Relaxed surfaces of TlScSe2 (R-3m)

Miller indices refer to the conventional cell with roughly a = 3.9 Å, c = 22.8 Å. A slab's termination, or an adsorbate's site, needn't be the most stable one. Unless it was free, the lattice is the bulk crystal's, which may come from another functional.

A (0001) slab (4 Sc, 8 Se and 4 Tl atoms), relaxed in r2SCAN:
16
Lattice="3.9581 0 0 0 6.8557 0 0 0 30.3214" pbc="T T F"
Tl 0 0.051 7.84
Se 0 2.288 9.809
Se 1.979 5.707 9.783
Sc 1.979 1.153 11.277
Sc 0 4.545 11.315
Se 1.979 3.433 12.798
Se 0 6.837 12.792
Tl 1.979 5.725 15.1
Tl 0 2.273 15.221
Se 1.979 1.161 17.529
Se 0 4.565 17.523
Sc 1.979 3.454 19.006
Sc 0 6.845 19.044
Se 0 2.292 20.538
Se 1.979 5.71 20.513
Tl 1.979 1.091 22.481

A (0001) slab (2 Sc, 4 Se and 2 Tl atoms), relaxed in r2SCAN with the first 3 atoms held:
8
Lattice="3.9581 0 0 -1.9791 3.4278 0 0 0 27.9631" pbc="T T F"
Sc 1.979 1.143 11.305
Se 0 0 12.802
Tl 0 2.285 15.161
Tl 0 0 7.565
Se 0 2.285 9.719
Se 1.979 1.143 17.206
Sc 0 0 18.848
Se 0 2.285 20.168
